Relaxed structures from a DFT study of RuCp2 adsorbed on TiN(111), with a full layer of O in the places of the next N

They can include metastable forms and reference structures, such as a clean host or a free molecule. Learned potentials proposed many of the starting structures, and made any amorphous part.

A slab (C10H10N36O24RuTi48), relaxed in r2SCAN+rVV10 with the first 48 atoms held:
129
Lattice="10.3475 0 0 -5.1737 8.9612 0 0 0 30" pbc="T T F"
O 1.725 0 5
O 6.898 0 5
O -0.862 1.494 5
O 4.311 1.494 5
O 1.725 2.987 5
O 6.898 2.987 5
O -0.862 4.481 5
O 4.311 4.481 5
O -3.449 5.974 5
O 1.725 5.974 5
O -0.862 7.468 5
O 4.311 7.468 5
Ti 3.449 0 5.95
Ti 8.623 0 5.95
Ti 0.862 1.494 5.95
Ti 6.036 1.494 5.95
Ti -1.725 2.987 5.95
Ti 3.449 2.987 5.95
Ti 0.862 4.481 5.95
Ti 6.036 4.481 5.95
Ti -1.725 5.974 5.95
Ti 3.449 5.974 5.95
Ti -4.311 7.468 5.95
Ti 0.862 7.468 5.95
N 0 0 7.17
N 5.174 0 7.17
N 2.587 1.494 7.17
N 7.761 1.494 7.17
N 0 2.987 7.17
N 5.174 2.987 7.17
N -2.587 4.481 7.17
N 2.587 4.481 7.17
N 0 5.974 7.17
N 5.174 5.974 7.17
N -2.587 7.468 7.17
N 2.587 7.468 7.17
Ti 1.725 0 8.389
Ti 6.898 0 8.389
Ti -0.862 1.494 8.389
Ti 4.311 1.494 8.389
Ti 1.725 2.987 8.389
Ti 6.898 2.987 8.389
Ti -0.862 4.481 8.389
Ti 4.311 4.481 8.389
Ti -3.449 5.974 8.389
Ti 1.725 5.974 8.389
Ti -0.862 7.468 8.389
Ti 4.311 7.468 8.389
N 8.629 0.001 9.615
N 0.861 1.488 9.617
N 6.038 1.496 9.618
N -1.716 2.974 9.596
N 3.457 3.002 9.594
N 0.862 4.482 9.618
N 6.036 4.486 9.614
N -1.726 5.979 9.614
N 3.454 5.977 9.614
N -4.311 7.47 9.605
N 0.848 7.469 9.595
N -1.729 8.958 9.615
Ti 2.609 1.535 10.782
Ti 7.785 1.494 10.841
Ti -0.01 2.967 10.832
Ti 5.162 3.01 10.831
Ti -2.563 4.444 10.781
Ti 2.612 4.484 10.831
Ti -0.009 5.996 10.837
Ti 2.544 7.471 10.785
Ti -0.011 8.944 10.828
Ti 5.202 6.022 10.878
Ti -2.638 7.471 10.874
Ti -5.145 8.919 10.879
N 1.75 0.05 12.014
N -3.418 5.927 12.006
N 4.258 7.474 12.012
N -0.863 1.498 12.064
N 4.312 1.508 12.057
N 1.735 2.993 12.061
N 6.91 2.984 12.061
N -0.862 4.471 12.064
N 4.313 4.479 12.057
N 1.715 5.981 12.06
N -0.857 7.468 12.056
N 1.718 8.959 12.066
Ti 3.415 0.006 13.19
Ti 0.884 1.466 13.208
Ti 6.063 4.519 13.198
Ti -1.763 5.981 13.202
Ti 3.471 6.012 13.189
Ti 3.478 8.935 13.213
Ti 6.047 1.502 13.332
Ti 0.865 4.501 13.332
Ti -1.716 3.007 13.374
Ti 3.453 2.996 13.367
Ti 0.872 7.486 13.36
O 5.172 0 14.239
O 7.757 1.502 14.238
O 0 2.995 14.238
O 5.167 2.986 14.243
O 2.589 4.476 14.242
O 0.001 5.981 14.241
O 2.591 1.496 14.25
O 7.758 4.484 14.251
O 5.194 5.998 14.34
O -2.61 7.465 14.347
O 2.59 7.464 14.254
O -5.166 8.953 14.4
Ti -4.308 7.469 14.975
H 2.32 0.426 15.996
H 3.635 7.078 16.02
H 5.145 4.849 16.46
H -1.575 7.035 16.497
C 4.122 6.792 16.947
C -2.843 8.838 16.933
C 4.882 5.595 17.194
C -2.125 7.624 17.215
Ru 6.09 7.365 17.801
C 1.801 0.375 18.158
C 3.937 7.464 18.189
H 1.222 1.278 18.269
H 3.398 8.387 18.328
C 5.164 5.542 18.585
C -2.224 7.379 18.61
H 5.728 4.77 19.085
H -1.798 6.537 19.134
C 4.576 6.69 19.202
C -2.986 8.438 19.195
H -3.247 8.526 20.239
H 4.63 6.941 20.25

A slab (C10H10N36O24RuTi48), relaxed in r2SCAN+rVV10 with the first 48 atoms held:
129
Lattice="10.3475 0 0 -5.1737 8.9612 0 0 0 30" pbc="T T F"
O 1.725 0 5
O 6.898 0 5
O -0.862 1.494 5
O 4.311 1.494 5
O 1.725 2.987 5
O 6.898 2.987 5
O -0.862 4.481 5
O 4.311 4.481 5
O -3.449 5.974 5
O 1.725 5.974 5
O -0.862 7.468 5
O 4.311 7.468 5
Ti 3.449 0 5.95
Ti 8.623 0 5.95
Ti 0.862 1.494 5.95
Ti 6.036 1.494 5.95
Ti -1.725 2.987 5.95
Ti 3.449 2.987 5.95
Ti 0.862 4.481 5.95
Ti 6.036 4.481 5.95
Ti -1.725 5.974 5.95
Ti 3.449 5.974 5.95
Ti -4.311 7.468 5.95
Ti 0.862 7.468 5.95
N 0 0 7.17
N 5.174 0 7.17
N 2.587 1.494 7.17
N 7.761 1.494 7.17
N 0 2.987 7.17
N 5.174 2.987 7.17
N -2.587 4.481 7.17
N 2.587 4.481 7.17
N 0 5.974 7.17
N 5.174 5.974 7.17
N -2.587 7.468 7.17
N 2.587 7.468 7.17
Ti 1.725 0 8.389
Ti 6.898 0 8.389
Ti -0.862 1.494 8.389
Ti 4.311 1.494 8.389
Ti 1.725 2.987 8.389
Ti 6.898 2.987 8.389
Ti -0.862 4.481 8.389
Ti 4.311 4.481 8.389
Ti -3.449 5.974 8.389
Ti 1.725 5.974 8.389
Ti -0.862 7.468 8.389
Ti 4.311 7.468 8.389
N 8.628 0.001 9.615
N 0.861 1.488 9.617
N 6.038 1.496 9.619
N -1.716 2.974 9.596
N 3.457 3.002 9.595
N 0.862 4.482 9.618
N 6.035 4.486 9.614
N -1.726 5.979 9.614
N 3.454 5.977 9.614
N -4.311 7.47 9.605
N 0.848 7.469 9.595
N -1.729 8.958 9.615
Ti 2.609 1.535 10.782
Ti 7.785 1.495 10.841
Ti -0.01 2.967 10.832
Ti 5.161 3.01 10.831
Ti -2.564 4.443 10.781
Ti 2.611 4.484 10.831
Ti -0.009 5.996 10.838
Ti 2.543 7.471 10.785
Ti -0.011 8.944 10.829
Ti 5.202 6.022 10.878
Ti -2.638 7.471 10.874
Ti -5.145 8.919 10.879
N 1.75 0.05 12.014
N -3.418 5.927 12.007
N 4.258 7.475 12.012
N -0.863 1.498 12.064
N 4.312 1.507 12.058
N 1.735 2.993 12.061
N 6.909 2.984 12.062
N -0.862 4.471 12.065
N 4.312 4.479 12.057
N 1.715 5.981 12.06
N -0.858 7.468 12.057
N 1.717 8.959 12.066
Ti 3.415 0.006 13.191
Ti 0.884 1.466 13.208
Ti 6.062 4.519 13.198
Ti -1.764 5.981 13.203
Ti 3.47 6.012 13.188
Ti 3.477 8.935 13.213
Ti 6.047 1.502 13.332
Ti 0.865 4.5 13.332
Ti -1.716 3.007 13.375
Ti 3.453 2.996 13.368
Ti 0.871 7.486 13.36
O 5.172 0 14.239
O 7.757 1.502 14.238
O 0 2.994 14.238
O 5.167 2.987 14.244
O 2.588 4.476 14.242
O 0.001 5.98 14.241
O 2.591 1.496 14.251
O 7.757 4.484 14.251
O 5.193 5.999 14.34
O -2.611 7.466 14.348
O 2.589 7.464 14.254
O -5.167 8.953 14.4
Ti -4.31 7.469 14.975
H 2.297 0.431 15.993
H 3.623 7.064 16.017
H 5.146 4.845 16.456
H -1.585 7.051 16.508
C 4.11 6.78 16.945
C -2.868 8.846 16.932
C 4.878 5.588 17.191
C -2.142 7.639 17.221
Ru 6.073 7.366 17.801
C 1.767 0.384 18.154
C 3.919 7.449 18.188
H 1.181 1.284 18.258
H 3.374 8.369 18.326
C 5.16 5.536 18.582
C -2.244 7.399 18.618
H 5.728 4.766 19.082
H -1.815 6.562 19.147
C 4.563 6.678 19.2
C -3.016 8.454 19.195
H 4.615 6.929 20.248
H -3.282 8.545 20.238

A slab (C10H10N36O24RuTi48), relaxed in r2SCAN+rVV10 with the first 48 atoms held:
129
Lattice="10.3475 0 0 -5.1737 8.9612 0 0 0 30" pbc="T T F"
O 1.725 0 5
O 6.898 0 5
O -0.862 1.494 5
O 4.311 1.494 5
O 1.725 2.987 5
O 6.898 2.987 5
O -0.862 4.481 5
O 4.311 4.481 5
O -3.449 5.974 5
O 1.725 5.974 5
O -0.862 7.468 5
O 4.311 7.468 5
Ti 3.449 0 5.95
Ti 8.623 0 5.95
Ti 0.862 1.494 5.95
Ti 6.036 1.494 5.95
Ti -1.725 2.987 5.95
Ti 3.449 2.987 5.95
Ti 0.862 4.481 5.95
Ti 6.036 4.481 5.95
Ti -1.725 5.974 5.95
Ti 3.449 5.974 5.95
Ti -4.311 7.468 5.95
Ti 0.862 7.468 5.95
N 0 0 7.17
N 5.174 0 7.17
N 2.587 1.494 7.17
N 7.761 1.494 7.17
N 0 2.987 7.17
N 5.174 2.987 7.17
N -2.587 4.481 7.17
N 2.587 4.481 7.17
N 0 5.974 7.17
N 5.174 5.974 7.17
N -2.587 7.468 7.17
N 2.587 7.468 7.17
Ti 1.725 0 8.389
Ti 6.898 0 8.389
Ti -0.862 1.494 8.389
Ti 4.311 1.494 8.389
Ti 1.725 2.987 8.389
Ti 6.898 2.987 8.389
Ti -0.862 4.481 8.389
Ti 4.311 4.481 8.389
Ti -3.449 5.974 8.389
Ti 1.725 5.974 8.389
Ti -0.862 7.468 8.389
Ti 4.311 7.468 8.389
N 3.451 0.002 9.609
N 8.624 0.002 9.609
N 0.863 1.495 9.61
N 6.037 1.495 9.61
N -1.724 2.988 9.61
N 3.45 2.988 9.61
N 0.863 4.481 9.609
N 6.036 4.482 9.608
N -1.724 5.976 9.61
N 3.45 5.976 9.61
N -4.311 7.469 9.609
N 0.863 7.469 9.61
Ti -0.001 0.003 10.822
Ti 5.173 0.003 10.823
Ti 2.59 1.493 10.821
Ti 7.763 1.494 10.82
Ti 0.002 2.991 10.823
Ti 5.176 2.991 10.821
Ti -2.588 4.483 10.819
Ti 2.586 4.483 10.819
Ti 0.003 5.975 10.821
Ti 5.177 5.974 10.821
Ti -2.585 7.472 10.819
Ti 2.589 7.472 10.82
N 1.727 0.003 12.059
N 6.9 0.002 12.061
N -0.861 1.494 12.06
N 4.313 1.494 12.06
N 1.724 2.99 12.06
N 6.898 2.989 12.059
N -0.858 4.481 12.057
N 4.314 4.482 12.057
N -3.449 5.975 12.056
N 1.724 5.975 12.06
N -0.86 7.472 12.058
N 4.312 7.471 12.057
Ti 3.454 0.01 13.309
Ti 8.628 0.014 13.306
Ti 0.868 1.503 13.303
Ti 6.041 1.506 13.3
Ti -1.717 2.997 13.29
Ti 3.455 2.995 13.29
Ti 0.87 4.492 13.316
Ti 6.043 4.492 13.31
Ti -1.718 5.983 13.28
Ti 3.454 5.986 13.289
Ti -4.302 7.477 13.292
Ti 0.87 7.479 13.306
O 5.173 0 14.234
O 2.588 1.493 14.233
O 7.761 1.497 14.236
O 0 2.988 14.232
O 5.173 2.992 14.237
O -2.588 4.482 14.227
O 2.588 4.48 14.231
O -0.001 5.975 14.232
O 5.173 5.974 14.227
O -2.585 7.467 14.233
O 2.59 7.469 14.233
O 5.173 8.957 14.236
H 4.114 4.544 16.328
H -2.173 6.213 16.385
H 4.66 7.186 16.455
H 7.616 3.578 16.585
C 4.212 5.131 17.227
C -2.308 5.657 17.299
C 4.501 6.529 17.296
C 7.742 4.264 17.408
Ru 6.102 5.415 18.287
C 4.08 4.643 18.562
C -2.233 6.196 18.619
C 4.55 6.902 18.673
H 3.86 3.624 18.844
C 7.632 3.944 18.795
H -2.023 7.224 18.871
H 4.749 7.892 19.052
H 7.413 2.969 19.203
C -2.484 5.137 19.545
C 4.289 5.736 19.457
H 4.256 5.691 20.534
H -2.497 5.224 20.62

A slab (C10H10N36O24RuTi48), relaxed in rev-vdW-DF2 with the first 48 atoms held:
129
Lattice="10.362 0 0 -5.181 8.9737 0 0 0 30.042" pbc="T T F"
O 1.727 0 5.007
O 6.908 0 5.007
O -0.863 1.496 5.007
O 4.317 1.496 5.007
O 1.727 2.991 5.007
O 6.908 2.991 5.007
O -0.863 4.487 5.007
O 4.317 4.487 5.007
O -3.454 5.982 5.007
O 1.727 5.982 5.007
O -0.863 7.479 5.007
O 4.317 7.479 5.007
Ti 3.454 0 5.958
Ti 8.635 0 5.958
Ti 0.863 1.496 5.958
Ti 6.045 1.496 5.958
Ti -1.727 2.991 5.958
Ti 3.454 2.991 5.958
Ti 0.863 4.487 5.958
Ti 6.045 4.487 5.958
Ti -1.727 5.982 5.958
Ti 3.454 5.982 5.958
Ti -4.317 7.479 5.958
Ti 0.863 7.479 5.958
N 0 0 7.18
N 5.181 0 7.18
N 2.591 1.496 7.18
N 7.772 1.496 7.18
N 0 2.991 7.18
N 5.181 2.991 7.18
N -2.591 4.487 7.18
N 2.591 4.487 7.18
N 0 5.982 7.18
N 5.181 5.982 7.18
N -2.591 7.479 7.18
N 2.591 7.479 7.18
Ti 1.727 0 8.401
Ti 6.908 0 8.401
Ti -0.863 1.496 8.401
Ti 4.317 1.496 8.401
Ti 1.727 2.991 8.401
Ti 6.908 2.991 8.401
Ti -0.863 4.487 8.401
Ti 4.317 4.487 8.401
Ti -3.454 5.982 8.401
Ti 1.727 5.982 8.401
Ti -0.863 7.479 8.401
Ti 4.317 7.479 8.401
N 8.641 0.001 9.628
N 0.862 1.491 9.629
N 6.047 1.498 9.631
N -1.718 2.978 9.609
N 3.462 3.006 9.608
N 0.864 4.488 9.631
N 6.044 4.492 9.627
N -1.728 5.987 9.626
N 3.459 5.985 9.627
N -4.317 7.48 9.619
N 0.85 7.48 9.608
N -1.731 8.971 9.628
Ti 2.612 1.535 10.798
Ti -0.009 2.975 10.848
Ti 5.17 3.012 10.846
Ti -2.568 4.452 10.797
Ti 2.613 4.489 10.847
Ti 2.55 7.481 10.801
Ti -0.008 8.959 10.843
Ti 7.793 1.498 10.854
Ti -0.006 6.003 10.85
Ti 5.207 6.028 10.89
Ti -2.637 7.481 10.884
Ti -5.154 8.935 10.89
N 1.75 0.046 12.031
N -3.426 5.939 12.024
N 4.27 7.484 12.031
N -0.864 1.5 12.079
N 4.319 1.509 12.072
N 1.737 2.996 12.077
N 6.919 2.988 12.077
N -0.862 4.478 12.078
N 4.319 4.486 12.072
N 1.719 5.989 12.075
N -0.858 7.479 12.07
N 1.721 8.972 12.08
Ti 3.421 0.009 13.205
Ti 0.888 1.47 13.228
Ti 6.073 4.523 13.219
Ti -1.764 5.984 13.217
Ti 3.472 6.021 13.209
Ti 3.478 8.947 13.228
Ti 0.867 4.505 13.35
Ti 6.054 1.503 13.35
Ti -1.718 3.007 13.388
Ti 3.458 3.001 13.38
Ti 0.869 7.494 13.373
O 5.178 -0.001 14.266
O 2.595 1.495 14.277
O 7.769 1.502 14.266
O 0 2.997 14.265
O 5.175 2.991 14.271
O -2.592 4.492 14.275
O 2.593 4.484 14.269
O -0.001 5.989 14.269
O 2.594 7.476 14.278
O 5.199 6.005 14.373
O -2.615 7.476 14.364
O -5.174 8.967 14.423
Ti -4.313 7.48 15.006
H 3.653 7.224 16.034
H 2.468 0.398 16.069
H -1.581 6.907 16.479
H 5.014 4.908 16.56
C 4.128 6.942 16.979
C -2.715 8.793 16.996
C -2.086 7.514 17.226
C 4.796 5.697 17.275
Ru -4.231 7.396 17.847
C 3.979 7.671 18.201
C 1.991 0.314 18.25
H 3.501 8.642 18.302
H 1.483 1.262 18.404
C -2.182 7.227 18.619
C 5.059 5.67 18.676
H -1.806 6.334 19.111
H 5.558 4.867 19.213
C 4.548 6.882 19.25
C -2.855 8.323 19.254
H 4.605 7.163 20.299
H -3.091 8.399 20.313

A slab (C10H10N36O24RuTi48), relaxed in vdW-DF2 with the first 48 atoms held:
129
Lattice="10.6041 0 0 -5.3021 9.1834 0 0 0 30.744" pbc="T T F"
O 1.768 0 5.124
O 7.069 0 5.124
O -0.883 1.531 5.124
O 4.418 1.531 5.124
O 1.768 3.061 5.124
O 7.069 3.061 5.124
O -0.883 4.592 5.124
O 4.418 4.592 5.124
O -3.535 6.122 5.124
O 1.768 6.122 5.124
O -0.883 7.653 5.124
O 4.418 7.653 5.124
Ti 3.534 0 6.098
Ti 8.837 0 6.098
Ti 0.883 1.531 6.098
Ti 6.186 1.531 6.098
Ti -1.768 3.061 6.098
Ti 3.534 3.061 6.098
Ti 0.883 4.592 6.098
Ti 6.186 4.592 6.098
Ti -1.768 6.122 6.098
Ti 3.534 6.122 6.098
Ti -4.418 7.653 6.098
Ti 0.883 7.653 6.098
N 0 0 7.348
N 5.302 0 7.348
N 2.651 1.531 7.348
N 7.953 1.531 7.348
N 0 3.061 7.348
N 5.302 3.061 7.348
N -2.651 4.592 7.348
N 2.651 4.592 7.348
N 0 6.122 7.348
N 5.302 6.122 7.348
N -2.651 7.653 7.348
N 2.651 7.653 7.348
Ti 1.768 0 8.597
Ti 7.069 0 8.597
Ti -0.883 1.531 8.597
Ti 4.418 1.531 8.597
Ti 1.768 3.061 8.597
Ti 7.069 3.061 8.597
Ti -0.883 4.592 8.597
Ti 4.418 4.592 8.597
Ti -3.535 6.122 8.597
Ti 1.768 6.122 8.597
Ti -0.883 7.653 8.597
Ti 4.418 7.653 8.597
N -1.759 3.049 9.828
N 3.542 3.075 9.826
N -4.418 7.655 9.836
N 0.87 7.655 9.826
N 8.84 0.001 9.852
N 0.883 1.528 9.853
N 6.188 1.532 9.858
N 0.883 4.593 9.858
N 6.186 4.594 9.851
N -1.768 6.125 9.851
N 3.537 6.125 9.851
N -1.77 9.182 9.852
Ti 7.985 1.541 11.109
Ti 2.68 1.584 11.057
Ti -0.021 3.038 11.101
Ti 5.278 3.084 11.098
Ti -2.622 4.542 11.056
Ti 2.682 4.584 11.097
Ti -0.005 6.156 11.105
Ti -2.72 7.655 11.149
Ti 2.594 7.655 11.058
Ti -0.009 9.155 11.097
Ti 5.34 6.186 11.15
Ti -5.266 9.125 11.154
N 1.797 0.056 12.298
N -3.499 6.069 12.293
N 4.357 7.659 12.296
N -0.884 1.535 12.359
N 4.415 1.546 12.352
N 1.781 3.065 12.354
N 7.084 3.06 12.355
N -0.888 4.579 12.36
N 4.419 4.59 12.351
N 1.759 6.134 12.353
N -0.879 7.653 12.352
N 1.76 9.174 12.361
Ti 0.901 1.492 13.52
Ti 6.208 4.639 13.51
Ti -1.811 6.137 13.518
Ti 3.565 6.162 13.5
Ti -1.808 9.181 13.504
Ti 3.572 9.155 13.527
Ti 6.196 1.539 13.621
Ti 0.887 4.61 13.622
Ti -1.761 3.081 13.791
Ti 3.535 3.064 13.78
Ti 0.897 7.671 13.775
O 2.658 1.539 14.593
O 7.955 1.551 14.577
O -0.011 3.069 14.58
O 5.284 3.062 14.584
O 2.659 4.579 14.581
O 7.954 4.588 14.594
O 0.011 6.14 14.58
O 2.648 7.648 14.598
O 0.006 9.174 14.581
O 5.326 6.156 14.685
O -2.684 7.651 14.7
O -5.287 9.161 14.736
Ti -4.416 7.65 15.332
H 2.326 0.485 16.466
H 3.664 7.114 16.525
H 5.283 4.949 16.878
H -1.603 7.381 16.997
C 4.172 6.829 17.435
C -2.961 9.13 17.403
C 5.005 5.665 17.634
C -2.191 7.944 17.703
Ru 6.21 7.535 18.254
C 1.76 0.423 18.622
H 1.146 1.303 18.722
C 3.989 7.466 18.703
H 3.4 8.351 18.882
C 5.332 5.594 19.022
C -2.304 7.696 19.104
H 5.937 4.834 19.489
H -1.84 6.884 19.641
C 4.703 6.703 19.685
C -3.134 8.723 19.674
H 4.761 6.925 20.739
H -3.406 8.811 20.714
